Relaxed structures: amorphous Al44Hf24Si21Y11 oxynitride with 16% N

A learned potential made each cell by melting and quenching, and DFT then relaxed it at 0 K.

A cell of the glass, with its volume free (Al17Hf9N10O52Si8Y5), relaxed in r2SCAN+rVV10:
101
Lattice="10.6979 0 0 0 10.6979 0 0 0 10.6979" pbc="T T T"
Al 7.634 10.263 0.105
O 3.896 4.786 0.238
Al 1.177 8.726 0.154
Al 2.236 0.578 0.279
Al 6.98 5.701 0.323
Hf 3.769 6.832 0.338
O 7.725 1.194 0.732
O 7.74 8.66 0.722
O 5.088 2.374 0.826
O 9.285 3.745 0.842
O 10.32 8.28 0.781
Y 1.966 3.951 0.96
O 2.538 9.44 1.092
N 5.11 10.173 1.34
O 2.334 6.165 1.608
O 2.278 1.425 1.866
O 6.757 5.979 2.019
Hf 6.212 1.65 2.174
Si 3.839 9.344 2.191
N 4.316 7.671 2.252
O 10.533 10.477 2.425
Al 10.186 8.751 2.458
Al 9.078 3.506 2.642
Y 6.667 8.193 2.552
N 7.287 3.212 2.879
O 2.397 4.116 3.153
Si 2.912 1.14 3.312
O 10.29 2.312 3.346
Al 6.594 4.825 3.35
Hf 3.279 6.046 3.357
O 0.728 7.977 3.434
O 8.742 8.32 3.393
O 4.481 1.848 3.474
O 10.03 4.771 3.461
Si 9.975 0.723 3.578
N 3.288 10.188 3.592
O 8.374 0.569 3.701
O 4.856 4.743 3.719
O 6.15 9.721 4.081
Hf 0.902 3.879 4.478
Al 4.074 3.306 4.624
O 7.488 5.689 4.637
Y 9.848 6.794 4.634
N 2.2 1.93 4.658
Al 7.618 10.221 4.869
O 3.327 7.202 4.968
Y 1.992 8.893 4.959
O 10.654 0.167 5.056
O 1.082 5.766 5.147
Y 4.747 0.22 5.455
O 3.065 4.374 5.717
O 6.831 0.673 6.026
N 5.014 2.648 6.098
O 0.199 8.398 6.077
Si 7.686 5.215 6.197
N 8.472 9.468 6.287
Si 10.076 9.749 6.301
Hf 1.409 1.443 6.448
O 0.216 3.22 6.391
O 7.762 3.623 6.408
O 9.247 5.655 6.525
Hf 2.556 6.231 6.635
O 2.776 10.558 6.615
Al 6.69 2.31 6.705
O 6.614 5.98 7.102
Al 4.035 3.747 7.241
N 5.313 9.287 7.303
Al 10.25 4.523 7.442
O 2.717 8.054 7.41
O 0.045 0.033 7.482
O 2.595 2.52 7.591
O 4.048 5.536 7.792
Hf 7.142 10.063 7.81
O 0.972 5.629 7.904
Al 3.54 9.519 7.972
Hf 5.69 7.295 8.246
O 7.307 1.625 8.291
O 7.426 8.099 8.74
O 4.665 3.06 8.846
Al 3.35 1.913 9.049
O 9.27 4.233 8.952
O 10.314 7.587 9.041
Al 10.322 0.19 9.197
Si 0.771 6.498 9.323
N 3.575 0.147 9.483
O 9.975 1.807 9.546
O 8.859 9.975 9.516
O 6.271 10.41 9.722
Hf 8.211 2.505 9.841
O 4.408 8.495 9.776
O 2.017 7.42 9.939
Al 8.891 8.012 10.061
O 5.682 6.458 10.154
O 0.935 10.328 10.161
O 2.169 2.246 10.264
Si 4.818 10.026 10.345
Al 5.131 3.677 10.394
O 6.848 4.067 10.366
Si 9.666 4.91 10.444
N 0.548 5.294 10.464
O 8.612 6.192 10.591

A cell of the glass, with its volume free (Al18Hf10N10O54Si8Y4), relaxed in r2SCAN+rVV10:
104
Lattice="10.7118 0 0 0 10.7118 0 0 0 10.7118" pbc="T T T"
O 9.311 10.487 0.278
O 1.236 5.14 0.511
Al 7.753 5.632 0.638
O 2.548 7.139 0.696
N 0.69 2.02 0.763
N 4.385 9.661 0.845
Si 5.785 0.212 0.922
Si 10.495 5.689 1.051
O 4.816 1.533 1.248
Al 7.826 2.771 1.267
Al 5.712 8.02 1.334
O 7.159 1.125 1.381
Hf 8.611 8.62 1.352
Hf 3.467 5.289 1.545
O 10.651 7.376 1.45
O 6.7 9.572 1.575
O 2.922 3.273 1.668
O 7.23 4.356 1.735
N 7.318 7.031 1.795
Si 1.549 7.561 1.874
O 2.595 0.646 2.028
Si 3.245 9.897 2.174
O 4.743 6.838 2.261
O 1.819 9.062 2.273
Al 1.634 2.132 2.419
O 10.122 4.98 2.442
O 8.744 2.374 2.731
Al 4.463 2.58 2.712
O 4.799 4.351 2.808
O 1.831 6.482 3.085
Al 9.869 3.54 3.334
O 8.864 9.37 3.311
Hf 6.202 5.768 3.371
Y 7.647 0.595 3.492
O 4.137 9.411 3.454
O 0.496 2.485 3.739
O 5.757 1.804 3.819
O 3.1 2.25 3.847
O 1.728 0.059 4.665
Al 1.303 6.858 4.749
Al 4.043 8.208 4.741
O 6.579 4.171 4.753
N 7.656 6.709 4.917
Si 2.73 1.256 5.038
O 9.432 3.872 5.018
N 4.932 6.581 5.066
O 0.058 8.098 5.083
Hf 8.812 8.387 5.092
O 2.401 8.102 5.276
O 7.956 1.491 5.591
O 7.264 9.637 5.606
Hf 5.921 2.496 5.701
O 0.873 5.535 5.733
Al 1.155 9.471 5.694
O 4.082 0.829 5.818
Y 10.464 2.062 5.829
Hf 8.042 4.882 5.927
O 1.896 2.105 6.167
O 4.743 8.975 6.22
O 10.254 10.424 6.278
O 4.431 3.689 6.39
Hf 6.287 7.671 6.448
Al 4.439 5.51 6.558
Al 7.517 0.228 6.755
Al 3.842 10.246 7.03
Si 0.277 5.286 7.211
O 8.29 7.938 7.224
O 2.099 9.852 7.234
O 6.045 1.009 7.323
O 7.211 3.613 7.3
O 9.333 5.489 7.364
O 0.467 3.661 7.48
Hf 2.747 3.241 7.599
O 2.99 5.3 7.591
N 5.572 6.33 7.805
Al 10.007 10.433 8.033
O 8.309 0.073 8.307
O 3.618 1.515 8.423
N 0.637 6.312 8.496
O 10.631 8.9 8.628
O 4.587 10.105 8.649
Si 5.249 1.101 8.774
Hf 9.417 7.145 8.779
Al 1.658 9.184 8.833
O 10.624 1.117 8.908
Al 7.053 3.519 9.091
O 2.932 7.992 9.087
O 5.559 2.632 9.297
O 2.169 3.58 9.449
Hf 2.35 5.953 9.51
Si 5.46 6.096 9.496
O 6.851 5.23 9.81
Y 10.587 3.378 9.851
Al 4.245 8.869 9.887
O 6.28 0.331 9.998
Al 8.112 0.77 10.032
N 8.303 2.63 10.151
O 5.536 7.647 10.212
O 8.431 8.071 10.194
O 1.711 10.319 10.174
N 4.225 5.339 10.368
N 9.401 5.515 10.528
Al 0.219 0.488 10.632
Y 2.879 1.779 10.656

A cell of the glass, with its volume free (Al16Hf9N10O51Si9Y4), relaxed in r2SCAN+rVV10:
99
Lattice="10.5485 0 0 0 10.5485 0 0 0 10.5485" pbc="T T T"
O 1.51 0.751 0.133
Hf 9.192 4.74 0.092
N 7.311 3.706 0.246
N 3.1 6.251 0.207
Al 10.057 7.602 0.225
O 2.117 3.721 0.358
O 6.664 9.044 0.386
O 0.23 5.963 0.504
Al 3.233 8.103 0.54
O 3.858 10.181 0.49
O 6 1.281 0.604
O 5.803 5.974 0.646
O 1.499 8.534 0.728
Al 0.473 9.992 1
Hf 8.053 1.869 1.086
Hf 0.801 2.484 1.206
O 4.642 3.812 1.274
Al 3.18 4.817 1.326
Hf 7.056 7.32 1.327
O 9.941 0.996 1.434
Al 6.255 4.369 1.713
Hf 5.626 10.123 1.672
O 9.707 3.571 1.912
O 4.324 8.281 1.942
O 9.035 7.607 2.036
N 7.649 0.488 2.638
O 6.793 2.943 2.808
O 6.999 5.534 2.808
N 2.055 2.238 2.885
O 0.359 9.929 2.856
O 2.572 5.025 3.019
O 6.59 8.645 2.96
Al 9.45 0.395 3.168
O 5.21 0.86 3.394
O 10.058 5.642 3.409
Si 9.246 7.055 3.54
O 2.911 9.91 3.549
Si 6.723 1.532 3.601
Al 3.716 8.328 3.556
Al 9.8 3.772 3.796
Si 2.278 3.613 3.869
O 9.556 1.978 4.043
Hf 3.374 1.157 4.213
O 10.44 7.806 4.315
Si 7.295 5.327 4.479
Si 6.538 8.115 4.509
Hf 1.141 6.119 4.646
N 7.877 6.995 4.601
N 4.956 7.635 4.743
N 2.392 7.745 4.721
Hf 1.082 9.453 4.708
O 3.562 3.159 4.818
N 0.918 4.011 4.788
O 8.448 4.266 4.795
O 9.456 10.247 4.935
O 7.073 1.486 5.224
O 6.031 4.962 5.364
Al 8.93 1.338 5.628
O 6.965 9.295 5.574
O 1.973 0.537 5.712
Si 3.677 7.231 5.806
O 3.251 5.682 6.092
O 4.539 0.894 6.169
Al 8.724 9.193 6.276
Al 6.291 0.248 6.515
O 0.295 6.224 6.525
Y 4.693 4.01 6.633
O 0.084 8.897 6.661
O 9.681 2.405 6.783
Y 0.586 3.954 7.007
O 8.18 0.24 7.112
Al 2.99 1.011 7.087
O 3.64 8.191 7.076
Si 10.364 7.494 7.487
O 2.554 2.671 7.576
N 8.637 7.728 7.641
O 5.883 9.943 8.044
O 6.134 2.668 8.087
Al 4.393 9.093 8.306
Y 8.317 2.653 8.396
O 8.709 4.983 8.474
O 6.241 6.322 8.489
O 3.081 10.452 8.532
Si 7.858 6.447 8.612
O 1.626 4.843 8.657
O 4.342 4.454 9.025
O 0.518 7.345 8.957
Al 2.745 3.583 9.183
Y 7.919 9.61 9.233
O 4.371 8.021 9.648
Al 4.797 6.21 9.706
O 8.205 1.078 9.828
O 3.623 2.035 9.813
Al 1.531 6.107 9.837
O 10.094 3.139 9.909
Hf 5.514 2.889 9.998
Si 3.013 0.566 10.069
N 8.346 6.812 10.25
O 9.718 9.311 10.54

A cell of the glass, with its volume free (Al18Hf9N10O52Si8Y4), relaxed in r2SCAN+rVV10:
101
Lattice="10.6859 0 0 0 10.6859 0 0 0 10.6859" pbc="T T T"
Si 0.299 0.139 0.114
O 9.632 1.07 0.099
O 0.069 9.237 0.078
O 7.174 6.876 0.327
Hf 3.734 8.794 0.496
N 7.125 2.4 0.731
O 7.616 9.747 1.04
Al 8.115 0.875 1.113
O 10.15 3.85 1.064
O 2.705 4.815 1.151
O 1.271 0.353 1.443
O 6.017 4.752 1.623
O 4.574 7.16 1.594
O 2.047 8.094 1.69
Al 6.203 6.524 1.776
O 4.483 9.927 1.911
Y 9.708 5.718 1.997
Y 1.358 3.171 2.096
Hf 2.808 6.342 2.325
O 9.67 10.305 2.338
Hf 6.981 3.23 2.71
Al 8.307 9.038 2.679
Hf 0.871 9.448 2.714
O 8.003 1.471 2.86
O 3.273 2.463 2.867
O 7.148 7.588 2.877
N 0.972 5.421 3.069
O 9.862 7.955 3.134
N 8.316 4.478 3.384
Si 4.313 9.907 3.506
O 2.681 9.618 3.819
O 0.23 2.328 3.914
Hf 9.522 0.864 3.985
Si 4.152 2.133 4.125
O 5.386 3.32 4.224
O 7.896 9.895 4.245
N 4.926 0.629 4.286
O 2.983 6.428 4.378
O 5.636 5.907 4.489
N 5.124 8.756 4.483
Si 1.476 5.751 4.633
Al 6.518 7.422 4.636
O 0.176 10.048 4.611
Al 9.797 7.504 4.891
Si 8.362 4.901 5.018
O 8.314 6.578 5.003
O 0.772 7.071 5.325
Si 5.57 4.57 5.397
Al 0.016 3.098 5.545
O 1.564 4.378 5.519
Hf 6.319 10.193 5.538
O 3.36 2.205 5.557
O 9.187 1.812 5.712
O 9.752 4.543 5.74
Y 3.239 8.392 5.746
N 7.118 4.359 6.061
O 6.746 8.185 6.302
O 9.609 8.472 6.344
Al 0.285 9.579 6.325
O 4.396 4.506 6.509
Al 4.174 1.123 6.723
O 5.96 1.543 6.72
O 1.941 9.973 6.745
O 0.784 2.456 7.044
Hf 2.63 3.647 7.114
O 4.622 10.071 7.107
O 7.765 10.353 7.069
Al 8.972 0.919 7.167
Al 8.136 8.624 7.319
O 10.419 0.074 7.497
O 3.322 7.062 7.517
Al 1.408 0.827 7.693
Al 7.329 4.544 7.84
N 3.082 1.747 8.054
Si 6.647 1.805 8.202
O 8.277 2.013 8.304
O 6.724 6.113 8.423
O 0.754 7.518 8.473
O 6.219 3.347 8.619
Si 2.093 6.646 8.646
N 2.058 4.937 8.67
Hf 4.89 6.767 8.849
Al 4.898 10.157 8.9
O 8.686 4.727 8.969
N 8.476 8.199 9.063
O 6.083 0.705 9.211
O 1.166 0.624 9.498
Al 8.255 6.35 9.624
Al 10.249 7.976 9.688
N 5.422 8.588 9.74
Y 10.107 3.182 9.8
Al 2.808 1.485 9.896
O 4.542 5.153 9.883
O 2.958 7.279 9.921
O 3.547 10.484 10.022
Al 2.887 4.213 10.214
Al 7.182 8.627 10.39
O 4.013 2.674 10.533
O 1.623 2.846 10.456
Hf 5.728 3.561 10.626
O 9.799 6.55 10.626

A cell of the glass, with its volume free (Al16Hf10N10O51Si8Y4), relaxed in r2SCAN+rVV10:
99
Lattice="10.5562 0 0 0 10.5562 0 0 0 10.5562" pbc="T T T"
Si 6.994 5.636 0.031
O 4.82 8.263 0.042
N 2.568 3.344 0.142
Al 1.884 9.921 0.113
Si 0.982 3.787 0.156
O 8.163 4.5 0.269
O 1.691 8.179 0.333
Y 9.931 1.018 0.404
O 0.819 5.456 0.428
O 7.718 7.118 0.379
Al 4.929 10.113 0.357
O 5.553 5.593 0.672
Al 4.072 2.749 0.891
N 7.787 2.003 1.016
O 4.5 1.057 1.444
O 10.549 3.083 1.401
Hf 4.044 6.867 1.384
N 1.271 0.286 1.517
O 6.384 9.68 1.637
Al 8.533 3.492 1.821
Al 7.208 0.657 2.031
Al 0.784 6.184 2.007
Hf 8.829 8.594 2.001
N 8.939 0.005 2.509
O 2.505 6.108 2.54
O 4.323 3.311 2.633
O 4.022 8.689 2.596
O 8.048 4.899 2.747
N 10.429 7.607 2.678
O 5.456 6.758 2.962
Al 5.826 8.581 2.976
Si 1.599 0.162 3.114
Al 4.567 1.581 3.209
O 0.374 4.902 3.176
Al 0.408 3.106 3.298
O 9.189 2.617 3.433
O 7.527 8.042 3.387
O 6.319 1.222 3.452
O 3.158 0.517 3.783
Si 9.46 0.993 3.78
Hf 7.116 6.07 3.904
O 1.69 9.189 3.871
N 0.578 1.158 4.057
Al 1.897 5.238 4.092
Si 0.518 8.026 4.202
Al 4.458 4.071 4.26
Al 3.627 9.313 4.255
O 1.841 3.392 4.393
O 5.529 9.537 4.497
Al 6.679 0.301 4.903
O 4.588 2.43 4.918
O 5.954 4.723 4.865
O 3.428 5.314 5.007
O 1.29 6.752 4.994
O 8.485 0.648 5.059
O 9.967 8.541 5.224
Hf 1.846 1.824 5.938
O 7.525 6.464 5.881
O 3.345 8.616 5.856
N 6.478 1.076 6.539
Si 5.012 1.975 6.489
Hf 3.01 6.706 6.522
O 10.487 2.5 6.582
N 3.667 1.051 6.81
Hf 8.543 1.909 6.836
Y 9.41 7.156 6.782
O 7.865 3.773 6.941
Hf 6.286 5.143 6.881
O 1.295 10.544 6.946
O 2.283 3.253 7.242
O 9.93 5.108 7.215
O 5.162 3.404 7.27
Al 0.732 4.009 7.584
N 4.653 6.168 7.616
O 9.202 0.086 7.741
Hf 3.311 9.891 7.714
O 1.786 5.613 7.831
Si 0.147 10.044 8
O 0.188 8.42 8.122
O 5.056 8.951 8.055
Y 6.896 9.981 8.155
O 2.704 7.948 8.272
O 7.945 8.092 8.341
Y 3.683 4.205 8.848
Hf 8.834 4.304 8.786
O 8.046 2.261 8.867
O 7.038 5.486 8.919
Al 4.362 7.471 8.998
N 0.089 3.504 9.306
O 9.707 6.533 9.387
Hf 1.297 6.918 9.434
O 0.69 0.022 9.451
Si 8.691 7.757 9.724
O 3.392 10.29 9.817
O 6.153 0.398 9.868
O 3.313 6.238 10.038
Al 6.731 2.082 10.093
O 5.263 3.049 10.15
O 9.146 9.096 10.55

A cell of the glass, with its volume free (Al17Hf9N10O52Si8Y5), relaxed in r2SCAN+rVV10:
101
Lattice="10.7753 0 0 0 10.7753 0 0 0 10.7753" pbc="T T T"
Al 1.672 2.402 0.241
O 5.817 2.837 0.269
O 0.141 3.391 0.273
O 8.09 3.935 0.358
O 3.701 10.478 0.359
Si 9.626 4.393 0.458
O 7.958 7.021 0.609
Hf 6.025 6.82 0.911
O 1.167 6.253 0.969
N 8.384 1.184 1.102
Si 2.381 7.316 1.069
O 1.863 8.898 1.138
O 5.748 8.864 1.077
O 0.839 0.813 1.162
O 2.938 2.179 1.458
Al 9.984 0.879 1.949
O 9.69 5.062 1.945
Y 7.637 9.835 1.898
Hf 2.671 0.019 2.042
Hf 6.817 2.352 1.97
O 9.728 9.923 2.486
O 6.114 0.574 2.639
O 3.004 6.945 2.599
N 6.455 6.223 2.785
Si 3.409 2.795 2.898
O 4.972 3.161 2.896
Al 8.098 5.227 2.869
Y 0.96 5.563 3.052
O 7.596 3.614 3.248
O 3.96 9.605 3.217
O 2.674 4.143 3.384
O 10.02 1.71 3.466
O 1.555 10.143 3.567
O 3.03 1.431 3.756
Al 10.754 9.396 3.765
O 6.719 9.031 3.943
Al 5.412 10.315 3.877
Y 4.872 5.079 4.114
N 0.6 7.702 4.072
O 8.725 6.186 4.217
Hf 2.661 8.244 4.176
Al 7.243 7.307 4.441
Si 9.79 1.209 4.997
O 10.544 10.505 5.157
Hf 1.906 0.706 5.369
O 5.671 0.148 5.465
O 6.143 6.325 5.481
N 3.364 6.796 5.502
O 8.492 8.336 5.507
N 0.638 5.225 5.596
Hf 10.095 6.963 5.555
N 8.292 1.165 5.707
O 0.244 2.099 5.722
O 5.159 3.487 5.847
O 2.773 9.64 5.782
Hf 7.394 10.107 5.928
Al 0.037 3.711 6.438
Al 2.131 5.793 6.531
Al 4.913 7.087 6.472
N 2.868 1.956 6.653
Y 7.159 2.885 6.764
O 5.886 8.519 6.821
O 9.12 3.927 6.861
O 0.732 7.988 6.894
Si 4.01 3.133 6.978
Al 1.864 9.267 7.2
O 3.24 4.589 7.252
O 1.213 0.065 7.495
O 9.6 6.532 7.545
Al 1.629 1.721 8.035
O 7.343 10.189 8.026
O 0.703 3.288 8.08
Al 8.821 5.125 8.132
O 4.272 6.754 8.153
Si 6.483 8.803 8.313
O 7.206 4.695 8.401
O 1.462 5.923 8.447
Al 0.222 7.194 8.396
N 4.703 3.067 8.563
O 7.471 7.655 8.833
O 2.438 8.709 8.778
O 7.197 2.168 8.942
Hf 3.896 4.938 9.298
Si 3.789 7.895 9.262
N 5.079 8.989 9.277
O 10.128 0.632 9.404
Al 0.861 4.486 9.409
Al 5.512 1.852 9.631
O 2.032 1.359 9.674
O 9.889 5.117 9.707
O 10.389 8.176 9.675
Hf 8.292 0.621 9.843
Al 6.775 3.972 9.939
Al 8.666 7.967 10.086
Y 0.924 10.14 10.055
O 2.383 4.007 10.209
O 6.04 0.342 10.354
O 5.604 5.272 10.407
O 8.252 9.556 10.61
N 3.617 7.014 10.684
Si 5.104 9.855 10.722
